Relaxed structures: C2/m Nb6C5(110) on I4/mmm BaO2(110)

4 cells of Nb6C5(110) on 6 of BaO2(110), with [1-12] along [001]; the film is strained by −3.4% and −3.9% in the plane and +2.4% along its normal. The learned potential PET-MAD placed the film on the substrate, for up to three pairs of terminations. DFT then relaxed up to 6 Å on each side of the interface, with the rest of the substrate held and the rest of the film rigid, and the same atoms of each slab alone.

The interface (42 Ba, 60 C, 72 Nb and 84 O atoms), relaxed in r2SCAN+rVV10:
258
Lattice="-5.3543 4.2127 0 -9.9437 -12.6382 0 0 0 46.08" pbc="T T F"
O -12.035 -10.99 6.798
O -8.866 -10.077 6.8
Ba -10.963 -8.429 6.791
O -13.055 -6.778 6.798
O -8.721 -6.778 6.798
O -9.886 -5.864 6.8
O -5.551 -5.864 6.8
Ba -11.983 -4.216 6.791
Ba -7.648 -4.216 6.791
O -9.741 -2.565 6.798
O -5.406 -2.565 6.798
O -6.571 -1.651 6.8
O -2.237 -1.651 6.8
Ba -8.668 -0.003 6.791
Ba -4.334 -0.004 6.791
O -6.426 1.648 6.798
O -3.257 2.562 6.8
Ba -5.354 4.209 6.791
O -10.38 -8.884 9.402
O -11.547 -7.967 9.407
O -7.212 -7.967 9.407
Ba -13.641 -6.323 9.435
Ba -9.307 -6.323 9.435
O -11.399 -4.671 9.402
O -7.065 -4.671 9.402
O -8.232 -3.755 9.407
O -3.898 -3.755 9.407
Ba -10.327 -2.11 9.435
Ba -5.992 -2.11 9.435
O -8.085 -0.458 9.402
O -3.75 -0.458 9.402
O -4.918 0.458 9.407
O -0.583 0.458 9.407
Ba -7.012 2.102 9.435
Ba -2.678 2.102 9.435
O -4.77 3.755 9.402
O -8.872 -10.071 12.118
Ba -10.964 -8.425 12.118
Ba -6.629 -8.425 12.118
O -13.055 -6.78 12.118
O -8.721 -6.78 12.118
O -9.892 -5.859 12.118
O -5.557 -5.859 12.118
Ba -7.649 -4.213 12.118
Ba -3.315 -4.213 12.118
O -9.741 -2.567 12.118
O -5.406 -2.567 12.118
O -6.577 -1.646 12.118
O -2.243 -1.646 12.118
Ba -4.334 0 12.118
Ba 0 0 12.118
O -6.426 1.646 12.118
O -2.092 1.646 12.118
O -3.263 2.567 12.118
Ba -8.286 -10.532 14.799
O -10.378 -8.886 14.799
O -11.549 -7.965 14.799
O -7.215 -7.965 14.799
Ba -9.306 -6.319 14.799
Ba -4.972 -6.319 14.799
O -11.398 -4.673 14.799
O -7.064 -4.673 14.799
O -8.235 -3.752 14.799
O -3.9 -3.752 14.799
Ba -5.992 -2.106 14.799
Ba -1.657 -2.106 14.799
O -8.083 -0.461 14.799
O -3.749 -0.461 14.799
O -4.92 0.461 14.799
O -0.586 0.461 14.799
Ba -2.677 2.106 14.799
O -4.769 3.752 14.799
O -8.872 -10.071 17.479
Ba -10.964 -8.425 17.479
Ba -6.629 -8.425 17.479
O -13.055 -6.78 17.479
O -8.721 -6.78 17.479
O -9.892 -5.859 17.479
O -5.557 -5.859 17.479
Ba -7.649 -4.213 17.479
Ba -3.315 -4.213 17.479
O -9.741 -2.567 17.479
O -5.406 -2.567 17.479
O -6.577 -1.646 17.479
O -2.243 -1.646 17.479
Ba -4.334 0 17.479
Ba 0 0 17.479
O -6.426 1.646 17.479
O -2.092 1.646 17.479
O -3.263 2.567 17.479
O -10.344 -8.884 20.008
Ba -13.585 -6.307 20.027
O -7.164 -7.867 20.09
Ba -9.328 -6.301 20.137
Ba -5.002 -6.345 20.149
O -3.864 -3.828 20.087
Ba -2.647 2.08 20.127
O -11.503 -7.976 20.152
O -11.378 -4.59 20.206
O -0.613 0.367 20.187
O -4.81 3.659 20.153
Ba -6.006 -2.061 20.299
Ba -1.702 -2.093 20.321
O -4.998 0.404 20.318
O -8.161 -3.69 20.377
O -3.833 -0.509 20.389
O -6.984 -4.585 20.49
O -8.295 -0.443 20.925
O -8.46 -10.268 22.424
O -12.741 -10.25 22.525
O -9.635 -6.107 22.58
Ba -10.416 -8.779 22.697
Ba -14.349 -8.383 22.926
Ba -7.893 -4.676 23.202
Ba -3.985 0.338 23.207
Ba -11.83 -5.061 23.284
O -3.321 -2.194 23.558
Ba -3.905 -4.649 23.676
O -6.463 -0.958 23.923
O -6.063 -6.413 24.042
O -1.298 -0.293 24.033
O -12.074 -7.706 24.222
O -8.424 -2.657 24.933
O -3.409 -1.592 24.88
O -8.26 -7.936 24.976
O -5.605 -3.306 25.642
Nb -6.745 -1.461 25.646
Nb -6.679 -6.742 25.798
Nb -1.682 -0.458 25.799
Nb -11.865 -7.785 26.03
C -7.89 -5.198 26.282
C -8.05 0.069 26.274
C -2.91 1.166 26.255
C -13.015 -6.194 26.447
Nb -8.84 -8.7 26.609
Nb -9.037 -3.436 26.61
Nb -3.947 -2.486 26.685
Nb -4.15 2.76 26.829
C -10.03 -12.294 26.953
C -5.082 -5.986 27.022
C -5.285 -0.714 27.011
C -10.255 -6.998 27.063
Nb -6.271 -4.244 27.348
Nb -11.257 -10.583 27.405
Nb -6.526 0.981 27.439
Nb -11.441 -5.272 27.488
C -12.562 -8.879 27.823
C -7.383 -7.794 27.784
C -7.571 -2.55 27.76
C -2.394 -1.492 27.764
Nb -3.741 0.154 28.131
Nb -13.909 -7.177 28.16
Nb -8.714 -6.111 28.158
Nb -8.902 -0.877 28.158
C -9.712 -9.645 28.609
C -9.867 -4.356 28.61
C -4.73 -3.336 28.588
C -4.911 1.942 28.595
Nb -10.932 -8.032 29.009
Nb -5.769 -6.96 28.991
Nb -5.976 -1.708 28.982
Nb -0.842 -0.64 28.991
Nb -8.27 -3.398 29.749
Nb -3.119 -2.351 29.729
Nb -13.255 -9.713 29.758
Nb -8.089 -8.654 29.754
C -14.487 -8.072 30.135
C -9.311 -7.009 30.137
C -9.508 -1.752 30.133
C -4.347 -0.703 30.119
Nb -10.328 -10.533 30.591
Nb -10.518 -5.252 30.584
Nb -5.346 -4.2 30.571
Nb -5.548 1.065 30.571
C -11.644 -8.854 30.923
C -6.48 -7.788 30.919
C -6.668 -2.529 30.918
C -1.51 -1.482 30.917
Nb -12.885 -7.164 31.404
Nb -7.722 -6.106 31.402
Nb -7.917 -0.846 31.396
Nb -2.757 0.203 31.392
C -8.787 -9.609 31.684
C -8.979 -4.343 31.684
C -3.816 -3.29 31.684
C -4.007 1.976 31.684
Nb -10.045 -7.854 31.981
Nb -10.237 -2.588 31.981
Nb -5.074 -1.535 31.981
Nb -5.265 3.731 31.981
C -11.096 -11.427 32.462
C -11.287 -6.161 32.462
C -6.124 -5.107 32.462
C -6.315 0.159 32.462
Nb -12.412 -9.754 32.8
Nb -7.249 -8.701 32.8
Nb -7.44 -3.435 32.8
Nb -2.277 -2.382 32.8
C -13.614 -8.008 33.245
C -8.451 -6.955 33.245
C -8.642 -1.689 33.245
C -3.479 -0.636 33.245
Nb -9.488 -10.567 33.623
Nb -9.679 -5.301 33.623
Nb -4.516 -4.248 33.623
Nb -4.707 1.018 33.623
Nb -11.99 -7.018 34.388
Nb -6.827 -5.964 34.388
Nb -7.018 -0.699 34.388
Nb -1.855 0.355 34.388
C -7.867 -9.562 34.766
C -8.059 -4.296 34.766
C -2.896 -3.243 34.766
C -3.087 2.023 34.766
Nb -14.249 -8.865 35.215
Nb -9.086 -7.812 35.215
Nb -9.277 -2.546 35.215
Nb -4.114 -1.493 35.215
C -10.184 -11.386 35.541
C -10.376 -6.12 35.541
C -5.212 -5.067 35.541
C -5.404 0.199 35.541
Nb -11.412 -9.68 35.959
Nb -11.604 -4.415 35.959
Nb -6.441 -3.361 35.959
Nb -6.632 1.905 35.959
C -12.675 -7.941 36.35
C -7.512 -6.888 36.35
C -7.703 -1.622 36.35
C -2.54 -0.568 36.35
Nb -8.559 -10.386 36.621
Nb -8.75 -5.12 36.621
Nb -3.587 -4.067 36.621
Nb -3.779 1.199 36.621
C -9.828 -8.724 37.162
C -10.02 -3.458 37.162
C -4.856 -2.405 37.162
C -5.048 2.861 37.162
Nb -11.115 -7 37.434
Nb -5.952 -5.947 37.434
Nb -6.143 -0.681 37.434
Nb -0.98 0.372 37.434
C -12.149 -10.516 37.924
C -12.341 -5.25 37.924
C -7.178 -4.197 37.924
C -7.369 1.069 37.924
Nb -13.308 -8.816 38.163
Nb -8.145 -7.763 38.163
Nb -8.336 -2.497 38.163
Nb -3.173 -1.444 38.163
Nb -10.603 -9.586 38.891
Nb -10.794 -4.32 38.891
Nb -5.631 -3.267 38.891
Nb -5.822 1.999 38.891
C -11.739 -8.069 39.287
C -6.576 -7.016 39.287
C -6.767 -1.75 39.287
C -1.604 -0.697 39.287

The strained slab of C2/m Nb6C5(110) alone (60 C and 72 Nb atoms), relaxed in r2SCAN+rVV10:
132
Lattice="-5.3543 4.2127 0 -9.9437 -12.6382 0 0 0 26.88" pbc="T T F"
Nb -11.896 -7.848 6.842
Nb -6.733 -6.795 6.842
Nb -6.924 -1.529 6.842
Nb -1.761 -0.476 6.842
C -13.075 -6.226 7.023
C -7.912 -5.173 7.023
C -8.103 0.093 7.023
C -2.94 1.146 7.023
Nb -8.998 -8.821 7.576
Nb -9.189 -3.555 7.576
Nb -4.026 -2.502 7.576
Nb -4.217 2.764 7.576
C -10.094 -12.289 7.694
C -10.285 -7.023 7.694
C -5.122 -5.969 7.694
C -5.313 -0.704 7.694
Nb -11.339 -10.584 8.199
Nb -11.53 -5.318 8.199
Nb -6.367 -4.265 8.199
Nb -6.558 1.001 8.199
C -12.612 -8.863 8.561
C -7.449 -7.809 8.561
C -7.64 -2.543 8.561
C -2.477 -1.49 8.561
Nb -13.946 -7.185 8.914
Nb -8.783 -6.132 8.914
Nb -8.974 -0.866 8.914
Nb -3.811 0.187 8.914
C -9.744 -9.617 9.367
C -9.935 -4.351 9.367
C -4.772 -3.298 9.367
C -4.963 1.968 9.367
Nb -11.004 -7.968 9.757
Nb -5.841 -6.915 9.757
Nb -6.032 -1.649 9.757
Nb -0.869 -0.596 9.757
Nb -13.292 -9.681 10.505
Nb -8.129 -8.628 10.504
Nb -8.321 -3.362 10.505
Nb -3.158 -2.309 10.505
C -14.521 -8.035 10.896
C -9.358 -6.982 10.896
C -9.549 -1.716 10.896
C -4.386 -0.663 10.896
Nb -10.368 -10.482 11.348
Nb -10.559 -5.216 11.348
Nb -5.396 -4.162 11.348
Nb -5.587 1.104 11.348
C -11.679 -8.815 11.677
C -6.516 -7.761 11.677
C -6.707 -2.495 11.677
C -1.544 -1.442 11.677
Nb -12.921 -7.125 12.155
Nb -7.758 -6.071 12.155
Nb -7.949 -0.805 12.155
Nb -2.786 0.248 12.155
C -8.819 -9.571 12.451
C -9.01 -4.305 12.451
C -3.847 -3.252 12.451
C -4.038 2.014 12.451
Nb -10.077 -7.816 12.748
Nb -10.268 -2.55 12.748
Nb -5.105 -1.497 12.748
Nb -5.296 3.769 12.748
C -11.127 -11.388 13.229
C -11.319 -6.122 13.229
C -6.156 -5.069 13.229
C -6.347 0.197 13.229
Nb -12.443 -9.716 13.567
Nb -7.28 -8.663 13.567
Nb -7.471 -3.397 13.567
Nb -2.308 -2.344 13.567
C -13.645 -7.97 14.013
C -8.482 -6.917 14.013
C -8.673 -1.651 14.013
C -3.51 -0.598 14.013
Nb -9.519 -10.529 14.39
Nb -9.71 -5.263 14.39
Nb -4.547 -4.21 14.39
Nb -4.738 1.056 14.39
Nb -12.022 -6.98 15.155
Nb -6.859 -5.926 15.155
Nb -7.05 -0.66 15.155
Nb -1.887 0.393 15.155
C -7.899 -9.524 15.534
C -8.09 -4.258 15.534
C -2.927 -3.205 15.534
C -3.118 2.061 15.534
Nb -14.281 -8.827 15.982
Nb -9.117 -7.774 15.982
Nb -9.309 -2.508 15.982
Nb -4.146 -1.455 15.982
C -10.216 -11.348 16.308
C -10.407 -6.082 16.308
C -5.244 -5.029 16.308
C -5.435 0.237 16.308
Nb -11.444 -9.642 16.726
Nb -11.635 -4.376 16.726
Nb -6.472 -3.323 16.726
Nb -6.663 1.943 16.726
C -12.706 -7.903 17.117
C -7.543 -6.849 17.117
C -7.734 -1.584 17.117
C -2.571 -0.53 17.117
Nb -8.591 -10.348 17.388
Nb -8.782 -5.082 17.388
Nb -3.619 -4.029 17.388
Nb -3.81 1.237 17.388
C -9.86 -8.685 17.929
C -10.051 -3.42 17.929
C -4.888 -2.366 17.929
C -5.079 2.9 17.929
Nb -11.146 -6.962 18.202
Nb -5.983 -5.909 18.202
Nb -6.175 -0.643 18.202
Nb -1.012 0.41 18.202
C -12.181 -10.478 18.691
C -12.372 -5.212 18.691
C -7.209 -4.159 18.691
C -7.4 1.107 18.691
Nb -13.339 -8.778 18.93
Nb -8.176 -7.725 18.93
Nb -8.367 -2.459 18.93
Nb -3.204 -1.406 18.93
Nb -10.634 -9.548 19.659
Nb -10.826 -4.282 19.659
Nb -5.662 -3.229 19.659
Nb -5.854 2.037 19.659
C -11.77 -8.031 20.054
C -6.607 -6.978 20.054
C -6.798 -1.712 20.054
C -1.635 -0.659 20.054

The interface (42 Ba, 60 C, 72 Nb and 84 O atoms), relaxed in r2SCAN+rVV10:
258
Lattice="-5.3543 4.2127 0 -9.9437 -12.6382 0 0 0 46.08" pbc="T T F"
O -12.035 -10.99 7.009
O -8.866 -10.077 7.012
Ba -10.963 -8.429 7.002
O -13.055 -6.778 7.009
O -8.721 -6.778 7.009
O -9.886 -5.864 7.012
O -5.551 -5.864 7.012
Ba -11.983 -4.216 7.002
Ba -7.648 -4.216 7.002
O -9.741 -2.565 7.009
O -5.406 -2.565 7.009
O -6.571 -1.651 7.012
O -2.237 -1.651 7.012
Ba -8.668 -0.003 7.002
Ba -4.334 -0.004 7.002
O -6.426 1.648 7.009
O -3.257 2.562 7.012
Ba -5.354 4.209 7.002
O -10.38 -8.884 9.614
O -11.547 -7.967 9.619
O -7.212 -7.967 9.619
Ba -13.641 -6.323 9.647
Ba -9.307 -6.323 9.647
O -11.399 -4.671 9.614
O -7.065 -4.671 9.614
O -8.232 -3.755 9.619
O -3.898 -3.755 9.619
Ba -10.327 -2.11 9.647
Ba -5.992 -2.11 9.647
O -8.085 -0.458 9.614
O -3.75 -0.458 9.614
O -4.918 0.458 9.619
O -0.583 0.458 9.619
Ba -7.012 2.102 9.647
Ba -2.678 2.102 9.647
O -4.77 3.755 9.614
O -8.872 -10.071 12.33
Ba -10.964 -8.425 12.33
Ba -6.629 -8.425 12.33
O -13.055 -6.78 12.33
O -8.721 -6.78 12.33
O -9.892 -5.859 12.33
O -5.557 -5.859 12.33
Ba -7.649 -4.213 12.33
Ba -3.315 -4.213 12.33
O -9.741 -2.567 12.33
O -5.406 -2.567 12.33
O -6.577 -1.646 12.33
O -2.243 -1.646 12.33
Ba -4.334 0 12.33
Ba 0 0 12.33
O -6.426 1.646 12.33
O -2.092 1.646 12.33
O -3.263 2.567 12.33
Ba -8.286 -10.532 15.011
O -10.378 -8.886 15.011
O -11.549 -7.965 15.011
O -7.215 -7.965 15.011
Ba -9.306 -6.319 15.011
Ba -4.972 -6.319 15.011
O -11.398 -4.673 15.011
O -7.064 -4.673 15.011
O -8.235 -3.752 15.011
O -3.9 -3.752 15.011
Ba -5.992 -2.106 15.011
Ba -1.657 -2.106 15.011
O -8.083 -0.461 15.011
O -3.749 -0.461 15.011
O -4.92 0.461 15.011
O -0.586 0.461 15.011
Ba -2.677 2.106 15.011
O -4.769 3.752 15.011
O -8.872 -10.071 17.691
Ba -10.964 -8.425 17.691
Ba -6.629 -8.425 17.691
O -13.055 -6.78 17.691
O -8.721 -6.78 17.691
O -9.892 -5.859 17.691
O -5.557 -5.859 17.691
Ba -7.649 -4.213 17.691
Ba -3.315 -4.213 17.691
O -9.741 -2.567 17.691
O -5.406 -2.567 17.691
O -6.577 -1.646 17.691
O -2.243 -1.646 17.691
Ba -4.334 0 17.691
Ba 0 0 17.691
O -6.426 1.646 17.691
O -2.092 1.646 17.691
O -3.263 2.567 17.691
Ba -5.982 -2.103 20.245
Ba -1.679 -2.127 20.303
O -8.09 -0.461 20.268
Ba -8.315 -10.478 20.356
O -7.218 -7.996 20.419
Ba -9.241 -6.25 20.439
O -7.021 -4.667 20.422
O -8.195 -3.77 20.353
O -3.896 -3.767 20.398
Ba -10.28 -2.13 20.439
O -3.715 -0.404 20.362
O -4.886 0.499 20.373
O -10.504 -12.094 20.545
O -14.695 -8.793 20.481
Ba -2.724 2.109 20.458
O -10.433 -8.87 20.638
O -11.474 -4.758 20.604
O -11.581 -7.931 20.679
O -6.384 -1.848 22.621
O -1.962 -1.919 22.766
O -8.882 -6.512 22.902
O -9.719 -2.745 23.011
Ba -8.211 -0.222 23.005
O -3.268 2.161 23.049
O -5.321 -5.84 23.101
Ba -7.306 -4.039 23.18
Ba -4.223 -0.767 23.16
Ba -5.522 3.788 23.178
Ba -6.801 -7.978 23.308
Ba -10.767 -7.972 23.369
O -8.812 -9.635 24.141
O -3.842 1.981 24.319
O -4.777 -3.238 24.619
O -10.717 -11.348 25.183
O -10.964 -5.842 25.174
O -5.933 0.299 25.183
Nb -9.082 -10.387 25.796
C -13.224 -7.791 25.841
C -8.055 -6.717 25.897
C -8.387 -1.366 25.871
C -3.14 -0.385 25.928
Nb -4.32 1.212 26.016
Nb -9.361 -5.26 26.153
Nb -4.239 -3.971 26.179
Nb -6.757 -0.476 26.72
Nb -11.74 -6.808 26.802
Nb -1.557 0.579 26.795
Nb -6.562 -5.831 26.976
C -7.742 -4.159 27.207
C -7.598 -9.459 27.276
C -2.626 -3.11 27.285
C -2.786 2.15 27.303
Nb -8.922 -2.372 27.639
Nb -13.889 -8.7 27.685
Nb -8.73 -7.722 27.681
Nb -3.766 -1.293 27.718
C -9.866 -11.248 27.995
C -10.056 -5.996 27.985
C -4.903 -4.93 28.047
C -5.113 0.348 27.987
Nb -11.109 -9.586 28.518
Nb -6.164 -3.247 28.533
Nb -6.354 2.012 28.518
Nb -11.295 -4.306 28.55
C -12.357 -7.817 28.78
C -7.191 -6.752 28.779
C -7.402 -1.493 28.782
C -2.231 -0.432 28.808
Nb -8.28 -10.305 29.187
Nb -8.469 -5.01 29.16
Nb -3.319 -3.975 29.189
Nb -3.505 1.307 29.19
C -9.498 -8.577 29.59
C -9.7 -3.311 29.596
C -4.549 -2.258 29.613
C -4.736 3.008 29.598
Nb -10.81 -6.903 29.893
Nb -5.651 -5.846 29.94
Nb -5.874 -0.583 29.917
Nb -0.699 0.465 29.929
C -11.82 -10.395 30.372
C -12.01 -5.137 30.371
C -6.854 -4.08 30.374
C -7.042 1.191 30.37
Nb -13.065 -8.749 30.745
Nb -7.903 -7.692 30.752
Nb -8.104 -2.437 30.759
Nb -2.934 -1.382 30.761
Nb -10.211 -9.405 31.52
Nb -10.402 -4.139 31.52
Nb -5.239 -3.085 31.52
Nb -5.43 2.18 31.52
C -11.441 -7.75 31.9
C -6.278 -6.697 31.9
C -6.469 -1.431 31.9
C -1.306 -0.378 31.9
Nb -12.641 -6.005 32.346
Nb -7.478 -4.952 32.346
Nb -7.669 0.314 32.346
Nb -2.506 1.367 32.346
C -13.768 -9.599 32.681
C -8.604 -8.546 32.681
C -8.796 -3.28 32.681
C -3.633 -2.227 32.681
Nb -9.658 -12.121 33.164
Nb -9.849 -6.855 33.164
Nb -4.686 -5.801 33.164
Nb -4.878 -0.536 33.164
C -10.91 -10.362 33.459
C -11.101 -5.097 33.459
C -5.938 -4.043 33.459
C -6.13 1.223 33.459
Nb -12.168 -8.608 33.756
Nb -7.005 -7.554 33.756
Nb -7.197 -2.288 33.756
Nb -2.033 -1.235 33.756
C -13.406 -6.91 34.231
C -8.243 -5.857 34.231
C -8.434 -0.591 34.231
C -3.271 0.462 34.231
Nb -9.367 -9.44 34.586
Nb -9.558 -4.174 34.586
Nb -4.395 -3.12 34.586
Nb -4.586 2.145 34.586
C -10.56 -7.678 35.023
C -5.397 -6.625 35.023
C -5.588 -1.359 35.023
C -0.425 -0.306 35.023
Nb -11.618 -11.288 35.378
Nb -11.809 -6.022 35.378
Nb -6.646 -4.969 35.378
Nb -6.837 0.297 35.378
Nb -14.088 -7.73 36.152
Nb -8.925 -6.677 36.152
Nb -9.117 -1.411 36.152
Nb -3.953 -0.358 36.152
C -10.02 -10.307 36.532
C -10.211 -5.041 36.532
C -5.048 -3.988 36.532
C -5.239 1.278 36.532
Nb -11.14 -8.526 36.98
Nb -5.977 -7.473 36.98
Nb -6.168 -2.207 36.98
Nb -1.005 -1.154 36.98
C -12.47 -6.868 37.348
C -7.307 -5.814 37.348
C -7.498 -0.549 37.348
C -2.335 0.505 37.348
Nb -8.405 -9.331 37.648
Nb -8.596 -4.065 37.648
Nb -3.433 -3.012 37.648
Nb -3.624 2.254 37.648
C -14.801 -8.659 38.185
C -9.638 -7.606 38.185
C -9.829 -2.34 38.185
C -4.666 -1.287 38.185
Nb -10.752 -11.104 38.312
Nb -10.943 -5.838 38.312
Nb -5.78 -4.785 38.312
Nb -5.971 0.481 38.312
C -12.02 -9.485 38.878
C -6.857 -8.432 38.878
C -7.048 -3.166 38.878
C -1.885 -2.112 38.878
Nb -13.176 -7.868 39.078
Nb -8.013 -6.815 39.078
Nb -8.204 -1.549 39.078
Nb -3.041 -0.496 39.078

The strained slab of C2/m Nb6C5(110) alone (60 C and 72 Nb atoms), relaxed in r2SCAN+rVV10:
132
Lattice="-5.3543 4.2127 0 -9.9437 -12.6382 0 0 0 26.88" pbc="T T F"
C -13.3 -7.684 6.831
C -8.137 -6.631 6.831
C -8.328 -1.365 6.831
C -3.165 -0.312 6.831
Nb -9.117 -10.378 7.208
Nb -9.308 -5.112 7.208
Nb -4.145 -4.059 7.208
Nb -4.336 1.207 7.208
Nb -11.739 -6.889 7.924
Nb -6.576 -5.836 7.924
Nb -6.767 -0.57 7.924
Nb -1.604 0.483 7.924
C -7.593 -9.44 8.211
C -7.784 -4.174 8.211
C -2.621 -3.121 8.211
C -2.812 2.145 8.211
Nb -13.936 -8.725 8.675
Nb -8.773 -7.672 8.675
Nb -8.964 -2.406 8.675
Nb -3.801 -1.353 8.675
C -9.871 -11.232 8.972
C -10.062 -5.966 8.972
C -4.899 -4.913 8.972
C -5.091 0.353 8.972
Nb -11.144 -9.562 9.494
Nb -11.335 -4.296 9.494
Nb -6.172 -3.243 9.494
Nb -6.363 2.023 9.494
C -12.363 -7.781 9.75
C -7.2 -6.728 9.75
C -7.391 -1.462 9.75
C -2.228 -0.409 9.75
Nb -8.281 -10.264 10.139
Nb -8.472 -4.998 10.139
Nb -3.309 -3.945 10.139
Nb -3.501 1.321 10.139
C -9.515 -8.56 10.567
C -9.706 -3.294 10.567
C -4.543 -2.241 10.567
C -4.734 3.025 10.567
Nb -10.809 -6.88 10.89
Nb -5.646 -5.827 10.89
Nb -5.837 -0.561 10.89
Nb -0.674 0.492 10.89
C -11.821 -10.383 11.353
C -12.012 -5.117 11.353
C -6.849 -4.064 11.353
C -7.04 1.202 11.353
Nb -13.06 -8.727 11.734
Nb -7.897 -7.674 11.734
Nb -8.088 -2.408 11.734
Nb -2.925 -1.354 11.734
Nb -10.209 -9.388 12.491
Nb -10.4 -4.122 12.491
Nb -5.237 -3.069 12.491
Nb -5.428 2.197 12.491
C -11.439 -7.734 12.872
C -6.276 -6.681 12.872
C -6.467 -1.415 12.872
C -1.304 -0.362 12.872
Nb -12.639 -5.988 13.317
Nb -7.476 -4.935 13.317
Nb -7.667 0.331 13.317
Nb -2.504 1.384 13.317
C -13.765 -9.582 13.652
C -8.602 -8.529 13.652
C -8.794 -3.263 13.652
C -3.63 -2.21 13.652
Nb -9.656 -12.104 14.135
Nb -9.847 -6.838 14.135
Nb -4.684 -5.785 14.135
Nb -4.875 -0.519 14.135
C -10.908 -10.346 14.43
C -11.099 -5.08 14.43
C -5.936 -4.027 14.43
C -6.127 1.239 14.43
Nb -12.166 -8.591 14.727
Nb -7.003 -7.538 14.727
Nb -7.194 -2.272 14.727
Nb -2.031 -1.219 14.727
C -13.404 -6.894 15.203
C -8.241 -5.841 15.203
C -8.432 -0.575 15.203
C -3.269 0.479 15.203
Nb -9.365 -9.423 15.557
Nb -9.556 -4.157 15.557
Nb -4.393 -3.104 15.557
Nb -4.584 2.162 15.557
C -10.558 -7.661 15.994
C -5.395 -6.608 15.994
C -5.586 -1.342 15.994
C -0.423 -0.289 15.994
Nb -11.616 -11.271 16.349
Nb -11.807 -6.005 16.349
Nb -6.644 -4.952 16.349
Nb -6.835 0.314 16.349
Nb -14.086 -7.714 17.124
Nb -8.923 -6.661 17.124
Nb -9.114 -1.395 17.124
Nb -3.951 -0.341 17.124
C -10.017 -10.291 17.503
C -10.209 -5.025 17.503
C -5.045 -3.971 17.503
C -5.237 1.294 17.503
Nb -11.138 -8.509 17.951
Nb -5.974 -7.456 17.951
Nb -6.166 -2.19 17.951
Nb -1.003 -1.137 17.951
C -12.468 -6.851 18.319
C -7.304 -5.798 18.319
C -7.496 -0.532 18.319
C -2.333 0.521 18.319
Nb -8.403 -9.314 18.619
Nb -8.594 -4.048 18.619
Nb -3.431 -2.995 18.619
Nb -3.622 2.271 18.619
C -14.799 -8.643 19.156
C -9.636 -7.59 19.156
C -9.827 -2.324 19.156
C -4.664 -1.271 19.156
Nb -10.749 -11.087 19.283
Nb -10.941 -5.821 19.283
Nb -5.777 -4.768 19.283
Nb -5.969 0.498 19.283
C -12.018 -9.468 19.849
C -6.854 -8.415 19.849
C -7.046 -3.149 19.849
C -1.883 -2.096 19.849
Nb -13.174 -7.851 20.049
Nb -8.011 -6.798 20.049
Nb -8.202 -1.532 20.049
Nb -3.039 -0.479 20.049
